Relaxed structures from a DFT study of interstitial H in amorphous In-Ga-Zn oxide (In:Ga:Zn = 4:1:1)

They can include metastable forms and reference structures, such as a clean host or a free molecule. Learned potentials proposed many of the starting structures, and made any amorphous part.

A periodic cell (Ga12HIn48O102Zn12, charge -1), relaxed in r2SCAN:
175
Lattice="13.2307 0 0 0 13.2307 0 0 0 13.2307" pbc="T T T"
O 12.448 1.918 0.045
O 5.458 4.18 0.002
O 6.027 7.06 0.018
Ga 2.602 9.845 0.166
O 0.784 9.693 0.267
In 8.029 0.35 0.353
O 3.2 2.038 0.353
In 7.285 8.716 0.406
O 6.388 12.297 0.402
O 11.012 4.656 0.514
Ga 10.912 2.868 0.589
In 9.407 6.012 0.622
Ga 12.711 8.335 0.817
In 12.926 11.36 0.916
In 4.538 5.875 0.987
O 11.494 9.778 1.083
O 8.687 10.113 1.132
In 1.859 3.391 1.235
In 7.144 3.686 1.176
O 1.12 12.89 1.296
O 11.124 7.143 1.38
O 11.411 12.766 1.406
Zn 5.06 11.371 1.498
O 3.855 12.887 1.668
O 0.401 5.066 1.759
O 3.334 10.281 1.776
O 8.339 7.465 1.924
In 12.771 1.066 2.085
O 6.131 9.81 2.096
O 6.56 1.899 2.188
O 3.19 4.686 2.155
O 10.898 2.293 2.345
O 8.681 4.609 2.254
O 3.569 7.27 2.264
In 10.02 8.805 2.291
Ga 4.995 0.893 2.36
Zn 1.865 6.309 2.448
O 0.409 7.714 2.375
O 8.454 13.016 2.44
O 5.976 5.14 2.538
Zn 2.243 11.709 2.655
O 0.934 2.393 2.913
In 7.635 11.056 2.854
In 4.473 8.914 3.025
In 12.079 6.253 3.105
O 0.384 10.849 3.092
In 10.379 12.444 3.162
O 3.935 2.083 3.256
In 7.495 6.361 3.448
O 5.873 12.786 3.397
In 10.069 3.624 3.69
In 4.706 3.944 3.707
O 9.634 10.502 3.662
O 11.38 8.239 3.869
O 12.117 0.151 4.005
In 0.075 9.047 4.006
In 7.44 1.037 4.052
O 10.459 5.546 4.254
O 1.958 12.668 4.295
In 2.402 1.376 4.381
O 5.892 7.86 4.356
O 3.853 10.28 4.445
Zn 0.194 3.598 4.554
O 0.263 5.588 4.582
O 8.658 2.565 4.761
O 8.601 7.891 4.861
O 6.013 2.74 5.022
O 6.946 10.822 4.951
In 0.149 11.962 4.976
O 9.496 13.094 5.018
O 11.617 2.986 5.247
O 3.931 5.141 5.17
Zn 4.639 6.816 5.24
O 1.547 8.093 5.15
In 5.078 11.923 5.166
O 7.489 5.379 5.253
In 10.345 9.273 5.416
O 1.556 2.726 5.579
O 12.261 10.225 5.642
In 11.167 0.951 5.775
Ga 7.535 3.632 5.819
In 7.099 8.932 5.847
O 3.862 0.326 5.942
O 6.72 0.16 5.989
Ga 0.951 6.548 6.019
In 9.327 6.217 6.055
In 2.895 9.452 6.115
In 8.287 12.051 6.335
O 1.49 10.94 6.617
O 10.639 7.643 6.716
O 8.876 10.069 6.743
In 5.341 1.668 6.758
O 3.813 7.697 6.761
O 12.53 12.883 6.774
O 9.348 4.317 6.972
Zn 3.637 4.843 7.015
O 4.386 10.901 6.966
O 1.651 5.169 7.085
In 11.211 3.512 7.354
In 2.744 12.418 7.378
Zn 12.844 10.905 7.526
O 10.248 1.579 7.561
In 1.723 2.846 7.616
O 3.89 2.988 7.55
O 6.898 3.444 7.566
O 0.345 7.285 7.671
O 6.35 8.708 7.849
O 12.886 2.446 7.899
O 8.127 6.332 8.098
O 1.997 0.882 8.397
In 11.725 7.833 8.378
O 8.827 12.283 8.377
O 12.037 5.222 8.46
Ga 8.127 4.509 8.569
In 4.657 7.316 8.62
Zn 9.495 10.407 8.621
Ga 0.717 5.609 8.687
O 11.469 9.936 8.658
In 12.944 0.569 8.763
O 5.418 1.044 8.771
O 4.249 5.34 8.817
In 5.06 10.512 8.877
Ga 9.703 0.598 9.008
Zn 5.294 3.52 9.042
Ga 7.552 7.787 9.014
O 0.309 11.864 9.169
O 3.469 11.929 9.335
Zn 6.938 0.103 9.478
O 1.41 3.919 9.45
O 8.775 8.939 9.677
O 9.564 4.121 9.789
O 4.067 8.917 9.789
In 3.597 0.867 9.871
O 11.185 0.191 10.016
O 8.335 1.299 10.003
Ga 11.031 5.199 10.049
O 6.366 11.588 10.026
O 6.898 4.132 10.135
O 1.607 6.421 10.11
O 10.903 7.059 10.173
O 6.284 7.168 10.231
O 0.877 9.746 10.504
In 12.284 10.792 10.533
Zn 1.994 11.325 10.468
O 4.034 2.928 10.579
In 2.886 4.778 10.728
In 0.225 2.789 10.996
Ga 9.824 8.297 11.088
O 1.874 0.095 11.201
H 0.96 0.424 11.173
O 12.133 4.426 11.237
In 8.419 2.97 11.299
In 1.315 7.996 11.352
O 10.732 9.802 11.524
O 4.543 0.367 11.724
In 6.399 5.519 11.675
In 4.8 8.092 11.651
O 4.216 5.964 11.776
In 5.425 11.666 11.891
In 11.155 0.366 12.2
O 12.541 12.05 12.162
O 5.912 9.689 12.345
O 3.222 11.24 12.322
In 4.924 2.333 12.41
O 1.426 4.095 12.415
O 8.85 7.608 12.452
O 9.409 12.47 12.531
O 13.054 7.263 12.582
O 2.959 8.248 12.604
O 7.034 2.028 12.719
O 9.725 1.983 12.72
O 8.146 4.708 12.666
In 12.898 5.258 13.014
Zn 10.017 10.74 13.061
In 2.707 0.038 13.152

A periodic cell (Ga12HIn48O102Zn12, charge -1), relaxed in HSE06:
175
Lattice="13.2307 0 0 0 13.2307 0 0 0 13.2307" pbc="T T T"
O 5.458 4.179 0.003
O 6.031 7.055 0.009
O 12.407 1.878 0.057
Ga 2.62 9.861 0.171
O 3.202 2.047 0.349
O 0.809 9.706 0.311
In 8.011 0.341 0.367
In 7.296 8.705 0.397
O 6.386 12.291 0.395
O 11.01 4.653 0.458
Ga 10.9 2.869 0.585
In 9.408 5.996 0.623
Ga 12.739 8.334 0.829
In 12.919 11.357 0.923
In 4.568 5.874 0.999
O 11.511 9.757 1.077
O 8.7 10.085 1.125
In 1.869 3.407 1.227
In 7.14 3.68 1.169
O 1.112 12.883 1.279
O 11.133 7.123 1.387
Zn 5.073 11.413 1.543
O 11.417 12.738 1.464
O 0.41 5.077 1.744
O 3.846 12.919 1.669
O 3.356 10.299 1.781
O 8.347 7.452 1.927
In 12.752 1.062 2.084
O 3.198 4.702 2.137
O 6.147 9.823 2.1
O 6.539 1.909 2.203
O 8.682 4.59 2.232
O 3.595 7.289 2.237
O 10.902 2.319 2.345
In 10.037 8.791 2.27
Ga 4.969 0.919 2.384
Zn 1.879 6.33 2.406
O 0.41 7.715 2.396
O 5.983 5.134 2.546
O 8.437 12.997 2.467
Zn 2.225 11.72 2.646
O 0.928 2.388 2.881
In 7.669 11.022 2.856
In 4.493 8.925 3.013
In 12.08 6.259 3.111
O 0.389 10.844 3.114
In 10.375 12.444 3.196
O 3.919 2.112 3.278
In 7.494 6.364 3.449
O 5.836 12.801 3.406
O 9.645 10.488 3.649
In 10.048 3.612 3.696
In 4.71 3.957 3.716
O 11.378 8.242 3.863
O 12.122 0.154 4.023
In 7.411 1.034 4.047
In 0.064 9.051 4.016
O 10.467 5.524 4.239
In 2.361 1.391 4.345
O 5.901 7.86 4.347
O 1.941 12.688 4.289
O 3.881 10.256 4.459
Zn 0.175 3.607 4.589
O 0.224 5.595 4.607
O 8.631 2.555 4.744
O 8.601 7.88 4.872
O 6.956 10.822 4.945
O 5.999 2.739 5.036
In 0.15 11.962 4.981
O 9.532 13.078 5.047
O 3.972 5.158 5.171
O 7.525 5.359 5.229
O 1.513 8.112 5.183
In 5.088 11.913 5.17
O 11.603 2.968 5.255
Zn 4.636 6.85 5.261
In 10.345 9.265 5.408
O 1.56 2.728 5.576
O 12.252 10.231 5.637
In 11.193 0.937 5.799
Ga 7.527 3.623 5.818
In 7.111 8.935 5.834
O 3.866 0.304 5.936
O 6.727 0.156 5.975
In 9.341 6.2 6.044
Ga 0.921 6.56 6.032
In 2.889 9.466 6.112
In 8.294 12.059 6.332
O 1.502 10.954 6.624
In 5.318 1.654 6.746
O 10.634 7.638 6.705
O 8.886 10.082 6.723
O 3.804 7.727 6.768
O 12.551 12.879 6.787
O 9.369 4.315 6.975
Zn 3.61 4.837 7.002
O 4.392 10.902 6.972
O 1.639 5.183 7.077
In 11.218 3.493 7.352
In 2.755 12.428 7.372
O 3.885 2.986 7.538
Zn 12.835 10.925 7.532
O 10.255 1.573 7.563
In 1.723 2.823 7.615
O 6.91 3.45 7.567
O 0.307 7.269 7.69
O 6.363 8.674 7.817
O 12.894 2.417 7.869
O 8.142 6.317 8.095
O 2.013 0.875 8.405
In 11.698 7.836 8.371
O 8.823 12.286 8.37
O 12.038 5.183 8.458
Ga 8.142 4.503 8.568
In 4.67 7.321 8.605
Zn 9.489 10.399 8.611
O 5.398 1.014 8.741
Ga 0.711 5.599 8.686
O 11.471 9.927 8.663
In 12.943 0.577 8.803
O 4.254 5.356 8.792
In 5.03 10.525 8.884
Ga 9.685 0.608 9.008
Zn 5.292 3.543 9.025
Ga 7.552 7.768 8.996
O 0.272 11.867 9.205
O 3.447 11.924 9.326
O 1.431 3.924 9.429
Zn 6.92 0.102 9.48
O 8.772 8.918 9.661
O 9.557 4.124 9.807
O 4.097 8.907 9.78
In 3.608 0.861 9.876
O 11.166 0.238 10.023
O 8.317 1.3 10.005
Ga 11.033 5.19 10.042
O 6.328 11.588 10.033
O 6.899 4.13 10.139
O 1.602 6.413 10.113
O 10.897 7.052 10.156
O 6.289 7.158 10.221
O 0.876 9.745 10.547
Zn 1.968 11.347 10.464
O 4.043 2.93 10.575
In 12.28 10.758 10.551
In 2.891 4.779 10.719
In 0.23 2.803 10.968
Ga 9.812 8.282 11.078
O 1.889 0.099 11.212
H 1.013 0.509 11.155
O 12.171 4.456 11.215
In 8.405 2.969 11.306
In 1.336 7.986 11.347
O 10.705 9.793 11.507
In 4.818 8.087 11.644
O 4.562 0.375 11.716
In 6.393 5.512 11.668
O 4.221 5.964 11.758
In 5.418 11.655 11.906
In 11.142 0.381 12.185
O 12.456 12.011 12.184
O 5.928 9.676 12.339
O 3.24 11.261 12.339
In 4.92 2.338 12.406
O 1.425 4.093 12.414
O 8.863 7.595 12.458
O 13.102 7.263 12.604
O 2.977 8.285 12.574
O 9.413 12.492 12.573
O 7.028 2.024 12.742
O 9.712 1.997 12.712
O 8.129 4.709 12.666
In 12.903 5.259 13.007
Zn 10.028 10.747 13.053
In 2.711 0.05 13.157
